MgAsF5 (Immm)

This crystal was modelled from MgAuF5 (P-1; itself a constructed crystal) by replacing Au by As.

VASP relaxed the cell in PBEsol, with PBE PAW potentials (F, Mg, As), a 520 eV cutoff, Gaussian smearing of 0.02 eV. A copy was also relaxed with the hybrid HSE06 (VASP) and the machine-learned potential PET-MAD-S 1.6.

Computing times, on virtual CPUs of a shared Intel Xeon server
Method | k-points | One run
PBEsol (VASP) | 8×6×5 | 3.9 min on 1 CPU
v2-sregTM (VASP) | 8×6×5 | 6 min on 1 CPU
r2SCANh (VASP) | 4×3×3 | 1.8 min on 4 CPUs
HSE06 (VASP) | 4×3×3 | 1.9 min on 16 CPUs
RPA@r2SCAN (VASP) | n/a | 53 min on 16 CPUs
PET-MAD-S 1.6 | n/a | under 1 s on 1 CPU
One run is the wall time to compute the 7-atom cell from scratch, at fixed geometry with those k-points, plus any analysis of its bands, orbitals and charges, which differs between methods. Semilocal runs correct the energies, forces and stresses of HSE06 (VASP) for a coarse k-mesh, and a single run's time leaves them out. The RPA's time for a cell covers about twenty starts of its program, on the primitive cell and several k-meshes, which count as one run.

The cell's proportions changed by 30% as it relaxed. A machine-learned potential finds that this structure, once disturbed, distorts and gains at least 103 meV per atom. The HSE06 k-mesh is coarse, which can put its gap about 0.05 eV off.

data_MgAsF5
_symmetry_space_group_name_H-M 'Immm'
_symmetry_Int_Tables_number 71
_cell_length_a 3.681
_cell_length_b 6.533
_cell_length_c 7.909
_cell_angle_alpha 90
_cell_angle_beta 90
_cell_angle_gamma 90
loop_
_atom_site_label
_atom_site_fract_x
_atom_site_fract_y
_atom_site_fract_z
F1 0.5 0 0
F2 0 0 0.2578
F3 0 0.3115 0
Mg1 0 0 0
As1 0 0 0.5

Mg has 6 F at 1.84 to 2.04 Å; As has 6 F at 1.92 to 2.21 Å.

At 0 K, PBEsol finds it unstable, with imaginary vibration at the zone centre (down to 267i cm⁻¹). The RPA's numerical error is about 5 meV per atom in a crystal with a clear gap and 15 in one without, or at times three times that, so it doesn't resolve smaller differences. In RPA@r2SCAN (VASP), at the PBEsol geometry and so with some strain energy, this crystal's formation energy from the elements is −2.601 eV/atom.

Band gap (eV): PBEsol gives 2.15, HSE06 gives 3.41
Formation energy (eV/atom): PBEsol gives −2.559, HSE06 gives −2.586, PET-MAD-S 1.6 gives −2.703
Volume per atom (Å³): PBEsol gives 13.58, HSE06 gives 13.63, PET-MAD-S 1.6 gives 13.55
Mean electronic permittivity: PBEsol gives 2.73
Highest TO phonon at Γ (cm⁻¹): PBEsol gives 758, PET-MAD-S 1.6 gives 741

In PBEsol the gap is indirect; the valence edge is mainly F p and As s; the conduction edge is mainly As p.